Relaxed structures from a DFT study of a Ge dangling bond (backed by three Ge) near the interface of Al2O3 on Ge(001)

They can include metastable forms and reference structures, such as a clean host or a free molecule. Learned potentials proposed many of the starting structures, and made any amorphous part.

A periodic cell (Al104Ge192H7O180, net moment 1 μB), relaxed in HSE06:
483
Lattice="11.3521 11.3521 0 -11.3521 11.3521 0 0.9681 0.4424 29.8057" pbc="T T T"
O -2.817 8.74 0.079
O 8.535 8.737 0.075
Ge 5.019 10.548 0.428
Ge -6.334 10.555 0.432
Ge -9.291 13.308 0.521
Ge 2.063 13.299 0.537
Ge -6.966 15.585 0.475
Ge 4.394 15.585 0.487
Ge -0.695 16.204 0.627
Ge -0.752 4.875 0.74
Ge -3.886 12.778 0.678
Ge 7.471 12.772 0.67
Ge 1.077 6.552 0.805
Ge -3.877 7.447 0.818
Ge 1.115 17.911 0.818
Ge -3.88 18.793 0.807
Ge -1.473 9.707 0.863
Ge -1.47 21.054 0.856
Ge 0.313 3.041 1.932
Ge -8.008 11.649 1.892
Ge 3.353 11.64 1.895
Ge -5.385 14.287 1.915
Ge 5.98 14.286 1.918
Ge 0.316 14.396 1.932
Ge 3.08 5.752 1.952
Ge -5.502 8.801 1.986
Ge 5.849 8.794 1.981
Ge 3.108 17.112 1.966
Ge -2.49 17.155 2.017
Ge -2.5 5.85 2.1
Ge 0.251 8.482 2.071
Ge 0.262 19.839 2.062
Ge -2.565 11.429 2.175
Ge 8.787 11.422 2.17
Ge -9.589 10.124 3.226
Ge 1.763 10.119 3.225
Ge -6.861 7.266 3.345
Ge 4.476 7.259 3.328
Ge -4.003 15.757 3.342
Ge -1.058 1.553 3.383
Ge -4.011 4.409 3.366
Ge -1.053 12.908 3.382
Ge 1.768 4.322 3.467
Ge -4.004 10.021 3.537
Ge 7.347 10.013 3.531
Ge -6.724 12.946 3.49
Ge 4.638 12.942 3.489
Ge 1.781 15.679 3.467
Ge -1.162 7.238 3.616
Ge -1.157 18.555 3.568
Ge -2.544 2.978 4.777
Ge -5.401 5.858 4.791
Ge -8.26 8.688 4.771
Ge 3.092 8.684 4.769
Ge -10.981 11.488 4.783
Ge 0.373 11.488 4.783
Ge -2.544 14.332 4.77
Ge -5.401 17.208 4.769
Ge 0.319 5.757 4.872
Ge -5.366 11.495 4.909
Ge 5.991 11.489 4.908
Ge -8.184 14.306 4.905
Ge 3.178 14.302 4.905
Ge 0.32 17.104 4.862
Ge -2.569 19.988 4.94
Ge -2.574 8.661 4.971
Ge 1.706 7.247 6.24
Ge -6.825 10.062 6.243
Ge 4.528 10.059 6.24
Ge -1.131 15.717 6.246
Ge -6.777 15.781 6.249
Ge 1.702 18.598 6.235
Ge -1.092 21.446 6.238
Ge -1.131 4.365 6.251
Ge -3.995 7.211 6.307
Ge -1.09 10.11 6.254
Ge -9.61 12.88 6.286
Ge -3.925 12.925 6.267
Ge 1.746 12.881 6.284
Ge 7.428 12.919 6.269
Ge 4.574 15.78 6.259
Ge -3.996 18.558 6.292
Ge 0.288 2.961 7.675
Ge -2.536 5.788 7.681
Ge 3.144 5.834 7.665
Ge -5.411 8.662 7.686
Ge 0.284 8.651 7.676
Ge 5.945 8.658 7.679
Ge -8.202 11.462 7.7
Ge -2.506 11.514 7.693
Ge 3.151 11.46 7.699
Ge 8.848 11.502 7.686
Ge -5.365 14.347 7.673
Ge 0.288 14.313 7.671
Ge 5.99 14.344 7.676
Ge -2.539 17.139 7.674
Ge 3.138 17.186 7.666
Ge 0.282 20 7.672
Ge -1.107 1.563 9.119
Ge -3.935 4.379 9.104
Ge 1.714 4.401 9.083
Ge -6.815 7.246 9.098
Ge -1.135 7.224 9.111
Ge 4.541 7.246 9.097
Ge -3.96 10.08 9.089
Ge 1.709 10.058 9.086
Ge 7.392 10.076 9.087
Ge -6.78 12.906 9.1
Ge -1.106 12.922 9.124
Ge 4.572 12.904 9.101
Ge -3.936 15.733 9.101
Ge 1.711 15.754 9.084
Ge -1.139 18.575 9.107
Ge 1.706 21.409 9.084
Ge 3.102 2.943 10.512
Ge 0.309 5.817 10.54
Ge 5.993 5.827 10.467
Ge -2.565 8.649 10.532
Ge 3.101 8.643 10.505
Ge 8.787 8.647 10.531
Ge -5.339 11.517 10.546
Ge 0.326 11.496 10.503
Ge 6.014 11.515 10.544
Ge 11.678 11.494 10.502
Ge -2.54 14.32 10.543
Ge 3.101 14.294 10.511
Ge 8.813 14.315 10.542
Ge 0.305 17.169 10.54
Ge 5.991 17.179 10.466
Ge 3.098 19.995 10.506
Ge 4.57 4.394 11.822
Ge 4.569 15.746 11.822
Ge -1.087 4.35 11.947
Ge -6.838 10.082 11.872
Ge -1.122 10.117 11.881
Ge 4.515 10.082 11.872
Ge 10.229 10.116 11.881
Ge -1.089 15.704 11.95
Ge 1.695 1.527 12.001
Ge -4 7.217 11.956
Ge 7.353 7.217 11.958
Ge 1.7 7.271 11.981
Ge -3.91 12.913 12.02
Ge 1.695 12.88 12.002
Ge 7.442 12.911 12.02
Ge 1.698 18.623 11.981
Ge -2.513 5.783 13.323
Ge 3.182 5.772 13.261
Ge -5.488 8.665 13.307
Ge 5.864 8.665 13.308
Ge -5.409 14.401 13.317
Ge 5.942 14.4 13.316
Ge -2.514 17.136 13.327
Ge 3.18 17.124 13.26
Ge 0.269 8.776 13.358
Ge -8.209 11.432 13.397
Ge 3.143 11.432 13.397
Ge -2.398 11.509 13.424
Ge 8.954 11.508 13.424
Ge 0.268 20.128 13.359
Ge 0.212 2.874 13.462
Ge 0.211 14.226 13.462
Ge 1.803 4.317 14.65
Ge -4.006 10.097 14.6
Ge 7.346 10.097 14.601
Ge -1.169 7.321 14.688
Ge -6.703 12.852 14.723
Ge 4.649 12.852 14.723
Ge 1.803 15.669 14.65
Ge -1.169 18.674 14.69
Ge 4.478 7.202 14.76
Ge -3.883 15.679 14.783
Ge 7.47 15.679 14.781
Ge 4.477 18.553 14.759
Ge 1.647 10.153 14.921
Ge 1.648 21.505 14.921
Ge -1.225 12.985 15.145
Ge 10.128 12.985 15.144
Ge 0.415 5.9 15.832
Ge 0.415 17.251 15.832
Ge -5.082 6.057 15.999
Ge 6.27 6.057 16
Ge -2.808 8.586 16.04
Ge 8.544 8.587 16.041
Ge -4.91 11.846 15.982
Ge 6.443 11.847 15.982
Ge -8.248 14.144 16.114
Ge 3.104 14.144 16.115
Ge 2.782 8.357 16.161
Ge 2.782 19.708 16.161
Ge -3.431 13.826 16.392
Ge 7.922 13.827 16.391
Ge 0.576 0.441 16.571
Ge 0.575 11.792 16.572
O -3.898 7.253 16.677
O 7.454 7.254 16.678
O 1.502 7.066 16.824
O 1.503 18.416 16.824
H -0.307 5.217 17.01
H -0.307 16.569 17.01
O 1.767 1.91 17.093
O 1.768 13.261 17.093
O -2.259 9.497 17.389
O 9.093 9.499 17.39
H -5.427 11.479 17.359
H 5.925 11.481 17.359
O -4.968 14.489 17.382
O 6.384 14.491 17.381
O -7.76 9.114 17.471
O 3.591 9.115 17.471
O 3.585 3.541 17.65
O 5.79 5.842 17.725
O 3.585 14.892 17.651
O 5.79 17.195 17.724
O 0.356 10.994 18.081
O -2.647 13.672 18.06
O 8.706 13.675 18.059
O 0.357 22.344 18.079
O -4.875 9.153 18.214
O 6.476 9.154 18.213
Al -6.1 15.572 18.404
Al 5.251 15.572 18.404
Al 1.839 3.148 18.577
Al 0.986 6.752 18.588
Al -4.752 7.35 18.551
Al 6.599 7.351 18.552
Al 1.84 14.496 18.579
Al 0.986 18.101 18.587
Al -6.569 9.171 18.695
Al 4.782 9.172 18.696
O 1.688 5.087 18.804
O 1.686 16.435 18.805
O 0.056 3.059 18.983
Al -3 9.362 18.997
Al 8.351 9.363 18.997
Al -4.304 13.749 18.983
Al 7.048 13.751 18.982
O 0.056 14.408 18.983
O 1.256 8.32 19.184
O -5.559 12.599 19.208
O 5.792 12.603 19.207
O 1.257 19.67 19.182
O -0.605 6.199 19.329
O -0.605 17.549 19.329
O -3.211 7.568 19.392
Al 0.342 9.776 19.381
O -3.212 18.922 19.392
Al 0.343 21.126 19.379
Al -1.488 13.568 19.542
Al 9.864 13.572 19.541
O -6.293 7.672 19.577
O 5.058 7.673 19.578
O -4.759 15.283 19.736
O 6.591 15.285 19.736
O 4.363 4.774 19.829
O -1.289 9.155 19.837
O 4.361 16.125 19.829
O -1.288 20.506 19.836
O -6.896 10.386 19.932
O 4.454 10.39 19.93
Al -0.157 4.574 20.032
Al -0.157 15.923 20.031
O -3.638 10.645 20.059
O 7.713 10.648 20.055
O 2.49 3.009 20.226
Al -5.322 11.275 20.221
Al 6.029 11.278 20.219
O 2.489 14.359 20.229
Al 2.705 4.923 20.33
Al -1.566 7.428 20.33
O -3.242 13.23 20.348
O 8.11 13.233 20.347
Al 2.704 16.272 20.331
Al -1.566 18.779 20.329
O -1.085 12.047 20.56
O 10.266 12.048 20.555
O -1.592 3.734 20.678
O 1.358 10.691 20.696
O -1.591 15.084 20.677
O 1.36 22.04 20.692
O 2.95 6.571 21.084
Al -8.255 10.468 21.091
Al 3.096 10.472 21.092
Al -5.736 15.772 21.138
Al 5.614 15.772 21.14
O 2.948 17.92 21.083
O 1.058 4.961 21.274
Al 4.523 7.491 21.267
Al 8.551 11.661 21.35
O 1.057 16.309 21.275
Al 4.52 18.84 21.264
Al -2.802 11.659 21.354
Al 11.624 11.787 21.649
Al -2.952 14.465 21.605
Al 8.398 14.467 21.605
O 5.649 6.119 21.697
O -0.194 7.364 21.716
Al 0.271 11.789 21.656
O 5.647 17.472 21.699
O -0.193 18.713 21.717
O -2.583 6.973 21.82
O -2.581 18.322 21.817
Al 2.725 2.385 21.872
Al 1.389 6.604 21.922
Al 2.721 13.741 21.879
Al 1.388 17.951 21.924
O -7.84 8.982 22.007
O 3.511 8.986 22.006
O -5.094 11.506 21.994
O 6.256 11.508 21.993
O -7.905 11.998 22.014
O 3.446 12.001 22.016
O -5.113 8.501 22.117
O 6.239 8.502 22.112
O -6.79 14.644 22.062
O 4.557 14.649 22.066
O 0.97 1.887 22.321
Al -4.285 6.97 22.284
Al 7.068 6.97 22.281
O 0.969 13.241 22.33
O -4.096 15.561 22.332
O 7.253 15.563 22.332
O -2.54 13.02 22.573
O 8.811 13.021 22.57
O -2.854 10.334 22.681
O 8.497 10.333 22.672
Al -1.319 7.098 23.055
Al -4.594 9.86 23.109
Al 6.757 9.862 23.103
O 11.274 10.881 23.15
Al -6.45 11.94 23.061
Al 4.902 11.942 23.062
Al -1.319 18.444 23.054
O -0.078 10.888 23.159
O 2.576 3.241 23.496
O 2.573 14.597 23.505
O 1.7 6.695 23.583
O 1.7 18.039 23.585
Al -7.499 9.055 23.764
Al 3.85 9.061 23.763
Al -7.056 14.799 23.809
Al 4.294 14.8 23.814
O -6.244 10.367 23.868
O 5.108 10.369 23.867
O -3.966 17.782 23.949
Al 0.896 2.686 24.045
O -3.968 6.429 23.951
Al -1.591 10.245 23.969
Al 9.76 10.242 23.959
Al 0.894 14.04 24.057
Al -4.248 15.929 24.092
Al 7.101 15.931 24.094
O -0.978 5.781 24.23
O -1.345 8.452 24.173
O -0.978 17.131 24.234
O -1.349 19.802 24.169
O -6.527 13.168 24.31
Al -2.488 13.181 24.286
O 4.823 13.169 24.313
Al 8.865 13.182 24.284
O -1.058 2.888 24.418
O 4.423 7.588 24.387
O -1.059 14.241 24.425
O 4.416 18.937 24.402
O 7.369 14.108 24.55
O -6.055 16.115 24.522
O 5.293 16.114 24.533
O -8.767 10.013 24.636
O 2.587 10.021 24.64
Al 1.044 10.913 24.566
O -3.984 14.106 24.556
Al 1.044 22.259 24.557
Al 0.766 5.92 24.723
Al 0.766 17.269 24.729
O -4.226 9.103 24.835
O 7.13 9.107 24.828
O 1.314 1.228 25.046
O -2.327 11.56 24.989
O 9.03 11.556 24.979
O 1.314 12.586 25.06
O 0.867 4.234 25.175
O 0.863 15.587 25.194
Al -1.423 4.389 25.382
Al 4.892 6.331 25.434
Al -3.729 7.452 25.373
Al 7.631 7.457 25.366
Al -1.427 15.742 25.39
Al 4.877 17.677 25.451
O -0.141 10.064 25.581
O -0.138 21.41 25.576
O -3.201 4.699 25.66
O -3.205 16.051 25.662
Al -0.644 8.251 25.932
Al -0.643 19.603 25.927
O 0.662 6.981 26.135
Al -6.182 12.81 26.052
Al 5.176 12.808 26.055
O 0.662 18.333 26.139
O -4.779 11.719 26.172
O 6.58 11.718 26.163
Al -4.942 9.966 26.262
Al 6.413 9.965 26.257
Al -4.054 14.577 26.31
Al 7.305 14.573 26.305
O -2.32 7.63 26.4
Al -8.117 10.147 26.361
Al 3.237 10.153 26.364
O -2.315 18.981 26.396
O -5.03 6.865 26.473
O 6.33 6.876 26.464
O -7.64 11.932 26.461
O 3.71 11.942 26.469
O 2.75 3.095 26.668
O 3.76 5.873 26.717
Al -2.963 11.662 26.72
Al 8.396 11.66 26.708
Al -9.241 12.791 26.749
O 2.731 14.463 26.706
O 3.727 17.221 26.73
Al 2.107 12.798 26.768
O -5.69 14.312 26.812
O 5.677 14.302 26.816
O -6.485 9.599 26.944
O 4.87 9.607 26.947
O -2.844 13.483 26.887
O 8.524 13.481 26.865
Al 0.9 3.835 26.95
O -0.91 4.05 27.039
O 2.752 8.511 26.962
Al 0.878 15.189 26.972
O -0.925 15.401 27.049
O 2.741 19.868 26.973
O -9.67 10.974 27.214
O 1.682 10.973 27.221
Al 2.137 6.837 27.263
O -3.45 9.952 27.317
O 7.908 9.953 27.309
Al 2.125 18.202 27.278
Al -0.101 10.567 27.43
Al -0.096 21.915 27.424
O 0.571 2.162 27.473
O 0.559 13.513 27.489
Al 3.436 4.354 27.618
O -0.658 8.902 27.643
O -1.385 11.732 27.581
O 9.975 11.73 27.57
O -0.655 20.252 27.64
Al 10.131 13.617 27.746
Al 3.403 15.721 27.661
Al -1.233 13.621 27.759
O 1.758 5.092 27.859
Al -2.384 8.656 27.929
Al 8.97 8.656 27.924
O 1.713 16.454 27.907
Al -4.963 6.825 28.281
Al 6.381 6.824 28.271
Al 3.873 8.617 28.425
Al 3.885 19.974 28.425
O -3.351 7.456 28.9
H -5.799 10.509 28.883
H 5.551 10.501 28.879
O -5.123 16.549 28.881
O 6.223 16.551 28.887
O -3.366 18.819 28.889
O 2.54 7.325 28.968
Al -9.226 11.04 28.98
Al 2.124 11.038 28.987
O -8.777 12.717 29.002
O 2.573 12.714 29.011
O 2.579 18.669 28.976
O -6.093 7.812 29.061
O 5.238 7.793 29.057
H -0.369 5.025 29.176
O 0.412 10.774 29.293
O 0.414 22.126 29.287
O 3.947 3.769 29.366
O -8.056 9.931 29.439
O 3.293 9.926 29.443
O 9.575 13.943 29.4
O -1.778 13.957 29.415
O 3.938 15.129 29.387
O -4.053 12.097 29.694
O 7.295 12.097 29.691

A periodic cell (Al104Ge192H7O180, charge -1), relaxed in HSE06:
483
Lattice="11.3521 11.3521 0 -11.3521 11.3521 0 0.9681 0.4424 29.8057" pbc="T T T"
O -2.82 8.742 0.075
O 8.533 8.723 0.083
Ge -0.913 16.096 0.269
Ge -6.348 10.555 0.434
Ge 5.007 10.559 0.444
Ge -9.299 13.304 0.527
Ge 1.999 13.338 0.542
Ge -6.968 15.584 0.485
Ge 4.363 15.603 0.486
Ge -3.897 12.779 0.677
Ge 7.461 12.776 0.677
Ge -0.758 4.881 0.752
Ge 1.073 6.558 0.815
Ge -3.887 7.454 0.82
Ge 0.965 17.774 0.768
Ge -3.855 18.754 0.84
Ge -1.48 9.716 0.864
Ge -1.464 21.028 0.87
Ge 0.304 3.041 1.939
Ge -8.022 11.641 1.901
Ge 3.324 11.671 1.883
Ge -5.376 14.303 1.929
Ge 5.96 14.295 1.909
Ge 0.226 14.528 1.875
Ge 3.035 17.128 1.938
Ge 3.078 5.759 1.958
Ge -5.518 8.8 1.989
Ge 5.858 8.789 1.969
Ge -2.411 17.108 2.015
Ge 0.269 19.779 2.042
Ge -2.512 5.856 2.105
Ge 0.246 8.494 2.075
Ge -2.564 11.445 2.179
Ge 8.783 11.413 2.163
Ge -9.618 10.103 3.213
Ge 1.759 10.137 3.227
Ge -6.897 7.253 3.323
Ge 4.477 7.272 3.33
Ge -1.035 12.948 3.35
Ge -3.995 15.796 3.344
Ge -1.072 1.549 3.383
Ge -4.028 4.41 3.363
Ge 1.763 4.325 3.469
Ge -4.011 10.028 3.529
Ge 7.338 10.015 3.532
Ge -6.729 12.951 3.485
Ge 4.622 12.951 3.487
Ge 1.755 15.669 3.452
Ge -1.171 7.246 3.616
Ge -1.185 18.563 3.575
Ge -2.555 2.981 4.774
Ge -5.422 5.863 4.78
Ge 5.941 5.859 4.774
Ge -8.273 8.686 4.763
Ge 3.083 8.691 4.765
Ge -10.99 11.484 4.779
Ge 0.355 11.508 4.771
Ge -2.552 14.336 4.758
Ge 0.311 5.763 4.872
Ge -5.374 11.499 4.907
Ge 5.98 11.496 4.9
Ge -8.189 14.308 4.906
Ge 3.16 14.315 4.897
Ge 0.309 17.112 4.851
Ge -2.573 20 4.946
Ge -2.585 8.669 4.97
Ge -1.14 4.368 6.248
Ge 1.699 7.254 6.239
Ge -6.836 10.062 6.234
Ge -1.096 10.121 6.248
Ge 4.52 10.065 6.238
Ge -1.138 15.721 6.237
Ge 1.689 18.598 6.231
Ge -1.104 21.456 6.245
Ge -4.009 7.214 6.298
Ge -9.619 12.88 6.281
Ge -3.929 12.932 6.261
Ge 1.738 12.886 6.278
Ge 7.417 12.924 6.267
Ge -6.787 15.788 6.252
Ge 4.561 15.784 6.254
Ge -4.004 18.568 6.291
Ge 0.281 2.965 7.671
Ge -2.547 5.794 7.675
Ge 3.132 5.839 7.667
Ge -5.42 8.666 7.681
Ge 0.274 8.658 7.671
Ge 5.937 8.663 7.678
Ge -8.21 11.464 7.696
Ge -2.516 11.518 7.69
Ge 3.141 11.466 7.694
Ge 8.84 11.513 7.688
Ge 0.279 14.319 7.665
Ge -5.372 14.35 7.669
Ge 5.98 14.352 7.672
Ge -2.546 17.143 7.668
Ge 3.129 17.193 7.663
Ge 0.275 20.005 7.67
Ge -1.114 1.571 9.12
Ge -3.943 4.384 9.101
Ge 1.704 4.405 9.084
Ge -1.144 7.229 9.106
Ge 4.533 7.251 9.096
Ge -3.968 10.083 9.086
Ge 1.702 10.062 9.083
Ge 7.385 10.081 9.086
Ge -6.788 12.909 9.097
Ge -1.113 12.926 9.119
Ge 4.564 12.908 9.097
Ge -3.942 15.738 9.097
Ge 1.703 15.757 9.08
Ge -1.146 18.578 9.103
Ge 4.529 18.602 9.096
Ge 1.699 21.413 9.082
Ge 3.095 2.945 10.51
Ge 0.299 5.822 10.539
Ge 5.986 5.831 10.464
Ge 3.093 8.647 10.504
Ge -2.572 8.652 10.53
Ge 8.781 8.651 10.528
Ge -5.346 11.52 10.543
Ge 0.319 11.5 10.499
Ge 6.007 11.52 10.543
Ge 11.672 11.5 10.5
Ge -2.547 14.323 10.54
Ge 3.094 14.299 10.508
Ge 8.807 14.323 10.542
Ge 0.299 17.174 10.536
Ge 5.985 17.184 10.464
Ge 3.092 20 10.505
Ge 4.564 4.398 11.82
Ge 4.563 15.75 11.82
Ge -1.093 4.355 11.949
Ge -6.844 10.085 11.872
Ge -1.127 10.12 11.879
Ge 4.509 10.085 11.871
Ge 10.225 10.119 11.878
Ge -1.094 15.707 11.946
Ge 1.689 1.53 12.001
Ge -4.005 7.22 11.956
Ge 7.347 7.22 11.955
Ge 1.694 7.274 11.981
Ge -3.915 12.916 12.017
Ge 1.689 12.882 11.999
Ge 7.437 12.915 12.018
Ge 1.693 18.626 11.979
Ge -2.519 5.787 13.326
Ge 3.176 5.775 13.26
Ge -5.493 8.668 13.307
Ge 5.86 8.667 13.306
Ge -5.414 14.404 13.314
Ge 5.939 14.404 13.313
Ge -2.519 17.138 13.324
Ge 3.176 17.128 13.259
Ge 0.265 8.78 13.358
Ge -8.214 11.436 13.396
Ge 3.138 11.436 13.395
Ge -2.403 11.511 13.421
Ge 8.949 11.511 13.422
Ge 0.265 20.132 13.358
Ge 0.207 2.878 13.462
Ge 0.207 14.23 13.46
Ge -4.01 10.098 14.6
Ge 7.342 10.098 14.601
Ge 1.799 4.319 14.651
Ge -1.172 7.324 14.688
Ge -6.706 12.856 14.721
Ge 4.646 12.856 14.72
Ge 1.799 15.671 14.65
Ge -1.173 18.676 14.688
Ge 4.476 7.203 14.76
Ge -3.886 15.679 14.781
Ge 7.466 15.678 14.782
Ge 4.475 18.555 14.76
Ge 1.646 10.155 14.921
Ge 1.645 21.507 14.921
Ge -1.227 12.984 15.143
Ge 10.125 12.984 15.145
Ge 0.412 5.903 15.832
Ge 0.412 17.255 15.832
Ge -5.085 6.057 15.999
Ge 6.268 6.057 16
Ge -2.811 8.587 16.039
Ge 8.541 8.588 16.04
Ge -4.911 11.851 15.98
Ge 6.44 11.851 15.98
Ge -8.249 14.146 16.114
Ge 3.102 14.146 16.113
Ge 2.782 8.359 16.162
Ge 2.781 19.711 16.162
Ge -3.426 13.826 16.39
Ge 7.926 13.825 16.393
Ge 0.574 0.44 16.574
Ge 0.574 11.793 16.572
O -3.9 7.253 16.678
O 7.453 7.253 16.679
O 1.502 7.066 16.825
O 1.5 18.419 16.825
H -0.309 5.222 17.013
H -0.31 16.573 17.012
O 1.768 1.91 17.096
O 1.768 13.263 17.095
O -2.259 9.498 17.389
O 9.094 9.498 17.39
H -5.434 11.482 17.354
H 5.916 11.482 17.355
O -4.965 14.491 17.382
O 6.388 14.49 17.384
O -7.762 9.113 17.475
O 3.591 9.113 17.475
O 3.586 3.541 17.652
O 5.789 5.843 17.726
O 3.587 14.893 17.651
O 5.789 17.194 17.725
O 0.358 10.991 18.081
O -2.644 13.674 18.061
O 8.708 13.671 18.064
O 0.358 22.345 18.083
O -4.875 9.153 18.214
O 6.479 9.154 18.214
Al -6.098 15.571 18.405
Al 5.255 15.57 18.405
Al 1.842 3.144 18.579
Al 0.987 6.748 18.587
Al -4.751 7.349 18.551
Al 6.603 7.35 18.55
Al 1.842 14.498 18.578
Al 0.987 18.102 18.588
Al -6.568 9.17 18.697
Al 4.786 9.171 18.697
O 1.689 5.083 18.806
O 1.691 16.437 18.805
O 0.059 3.055 18.987
Al -2.998 9.361 18.997
Al 8.355 9.362 18.998
Al -4.301 13.751 18.983
Al 7.052 13.75 18.986
O 0.059 14.409 18.985
O 1.257 8.315 19.186
O -5.558 12.604 19.209
O 5.796 12.602 19.211
O 1.258 19.669 19.187
O -0.603 6.195 19.33
O -0.603 17.548 19.331
O -3.21 7.568 19.391
Al 0.345 9.773 19.38
O -3.209 18.92 19.392
Al 0.346 21.126 19.383
Al -1.486 13.568 19.544
Al 9.867 13.566 19.547
O -6.291 7.672 19.58
O 5.062 7.672 19.579
O -4.757 15.286 19.736
O 6.597 15.286 19.736
O 4.365 4.772 19.831
O -1.286 9.153 19.835
O 4.366 16.123 19.831
O -1.286 20.505 19.837
O -6.895 10.387 19.933
O 4.459 10.387 19.933
Al -0.154 4.57 20.034
Al -0.155 15.923 20.034
O -3.636 10.646 20.054
O 7.718 10.645 20.058
O 2.493 3.007 20.229
Al -5.321 11.277 20.219
Al 6.034 11.276 20.221
O 2.493 14.36 20.228
Al 2.708 4.92 20.331
Al -1.564 7.426 20.329
O -3.24 13.232 20.349
Al 2.708 16.274 20.331
Al -1.564 18.779 20.331
O 8.113 13.231 20.353
O -1.083 12.045 20.559
O 10.269 12.045 20.563
O -1.585 3.729 20.684
O 1.363 10.687 20.694
O -1.587 15.082 20.683
O 1.362 22.04 20.697
O 2.952 6.569 21.083
Al -8.252 10.468 21.095
Al 3.101 10.468 21.093
Al -5.732 15.771 21.141
Al 5.621 15.77 21.14
O 2.954 17.921 21.084
O 1.061 4.959 21.276
Al 4.525 7.489 21.268
O 1.061 16.312 21.275
Al 4.527 18.842 21.271
Al -2.803 11.657 21.354
Al 8.549 11.657 21.36
Al -2.948 14.462 21.61
Al 8.407 14.462 21.613
O 5.652 6.119 21.698
O -0.19 7.362 21.715
Al 0.274 11.784 21.653
Al 11.626 11.784 21.659
O 5.653 17.469 21.698
O -0.191 18.715 21.717
O -2.578 6.968 21.816
O -2.579 18.322 21.818
Al 2.728 2.384 21.877
Al 1.392 6.602 21.922
Al 2.73 13.735 21.874
Al 1.392 17.955 21.923
O -7.837 8.983 22.01
O 3.515 8.982 22.007
O -5.087 11.509 21.991
O 6.268 11.511 21.993
O -7.898 11.999 22.014
O 3.455 11.997 22.012
O -5.107 8.498 22.11
O 6.245 8.502 22.115
O -6.785 14.643 22.066
O 4.57 14.64 22.065
O 0.975 1.885 22.326
Al -4.28 6.966 22.283
Al 7.071 6.969 22.285
O 0.977 13.236 22.322
O -4.091 15.565 22.329
O 7.263 15.563 22.331
O -2.541 13.014 22.573
O 8.816 13.016 22.578
O -2.849 10.326 22.672
O 8.504 10.329 22.681
Al -1.316 7.091 23.054
Al -4.589 9.855 23.107
Al 6.764 9.856 23.115
Al -6.442 11.939 23.061
Al 4.91 11.941 23.06
Al -1.317 18.446 23.056
O -0.072 10.878 23.154
O 11.282 10.88 23.16
O 2.581 3.24 23.499
O 2.582 14.59 23.495
O 1.703 6.69 23.583
O 1.703 18.043 23.583
Al -7.496 9.057 23.769
Al 3.856 9.057 23.765
Al -7.051 14.796 23.815
Al 4.302 14.796 23.813
O -3.958 6.429 23.95
O -6.237 10.365 23.86
O 5.113 10.366 23.861
Al -1.586 10.237 23.962
Al 9.768 10.239 23.973
Al 0.902 14.034 24.048
O -3.963 17.783 23.953
Al 0.902 2.682 24.054
Al -4.246 15.93 24.091
Al 7.108 15.929 24.092
O -0.973 5.774 24.227
O -1.344 8.446 24.171
O -0.974 17.128 24.226
O -1.349 19.798 24.176
O -6.526 13.163 24.313
Al -2.486 13.177 24.289
O 4.829 13.164 24.313
Al 8.868 13.178 24.294
O -1.054 2.885 24.421
O 4.427 7.582 24.387
O -1.056 14.237 24.408
O 4.43 18.932 24.383
O -3.984 14.107 24.543
O 7.371 14.107 24.549
O -6.052 16.114 24.525
O 5.303 16.113 24.523
O -8.76 10.013 24.646
O 2.59 10.013 24.639
Al 1.049 10.906 24.565
Al 1.05 22.257 24.573
Al 0.77 5.915 24.725
Al 0.769 17.269 24.726
O -4.215 9.102 24.828
O 7.13 9.103 24.838
O -2.32 11.55 24.978
O 9.029 11.553 24.986
O 1.32 1.227 25.056
O 1.319 12.578 25.051
O 0.871 4.231 25.178
O 0.871 15.581 25.17
Al -1.42 4.386 25.383
Al 4.893 6.33 25.443
Al -3.716 7.453 25.372
Al 7.634 7.453 25.378
Al -1.423 15.735 25.374
Al 4.895 17.681 25.442
O -0.136 10.056 25.579
O -0.142 21.41 25.581
O -3.197 4.697 25.658
O -3.2 16.047 25.654
Al -0.639 8.249 25.933
Al -0.645 19.599 25.941
O 0.663 6.978 26.134
Al -6.175 12.801 26.056
Al 5.175 12.804 26.057
O 0.664 18.334 26.133
O -4.768 11.714 26.162
O 6.58 11.714 26.172
Al -4.935 9.96 26.26
Al 6.417 9.96 26.273
Al -4.047 14.571 26.3
Al 7.305 14.573 26.304
O -2.31 7.626 26.401
Al -8.106 10.142 26.376
Al 3.239 10.144 26.368
O -2.315 18.979 26.41
O -5.016 6.871 26.468
O 6.331 6.87 26.472
O -7.636 11.931 26.472
O 3.716 11.928 26.466
O 2.749 3.097 26.68
O 3.754 5.87 26.72
Al -2.953 11.654 26.708
Al 8.396 11.656 26.718
O 2.753 14.445 26.671
O 3.761 17.22 26.718
Al -9.237 12.79 26.769
Al 2.116 12.789 26.765
O -2.825 13.476 26.848
O -5.676 14.301 26.811
O 5.673 14.305 26.81
O -6.476 9.596 26.932
O 4.87 9.595 26.944
O 8.526 13.48 26.858
Al 0.894 15.18 26.946
Al 0.899 3.833 26.956
O -0.91 4.05 27.039
O 2.749 8.505 26.964
O -0.914 15.39 27.024
O 2.749 19.861 26.975
O -9.671 10.97 27.221
O 1.685 10.969 27.22
Al 2.133 6.836 27.27
O -3.439 9.948 27.309
O 7.912 9.948 27.32
Al 2.139 18.19 27.269
Al -0.094 10.562 27.434
Al -0.099 21.914 27.438
O 0.568 2.162 27.479
O 0.569 13.509 27.474
Al 3.428 4.358 27.634
O -0.651 8.898 27.644
O -1.377 11.728 27.57
O 9.974 11.732 27.574
Al 3.436 15.703 27.628
O -0.655 20.251 27.648
Al -1.225 13.618 27.745
Al 10.128 13.617 27.753
O 1.752 16.441 27.842
O 1.751 5.093 27.865
Al -2.378 8.654 27.935
Al 8.972 8.651 27.954
Al -4.97 6.826 28.28
Al 6.385 6.822 28.284
Al 3.868 8.613 28.431
Al 3.85 19.946 28.46
O -3.357 7.46 28.899
H -5.81 10.502 28.885
H 5.542 10.51 28.894
O -5.14 16.543 28.879
O 6.217 16.554 28.889
O -3.366 18.807 28.906
O 2.534 7.324 28.974
Al -9.236 11.038 28.99
Al 2.125 11.047 28.991
O -8.783 12.715 29
O 2.573 12.722 29.008
O 2.555 18.651 28.974
O -6.1 7.812 29.061
O 5.233 7.789 29.059
H -0.371 5.034 29.187
O 0.411 10.776 29.292
O 0.406 22.126 29.296
O 3.939 3.768 29.374
O -8.062 9.932 29.442
O 3.287 9.925 29.439
O -1.805 13.945 29.388
O 9.56 13.948 29.399
O 3.937 15.128 29.368
O -4.071 12.101 29.697
O 7.285 12.102 29.695
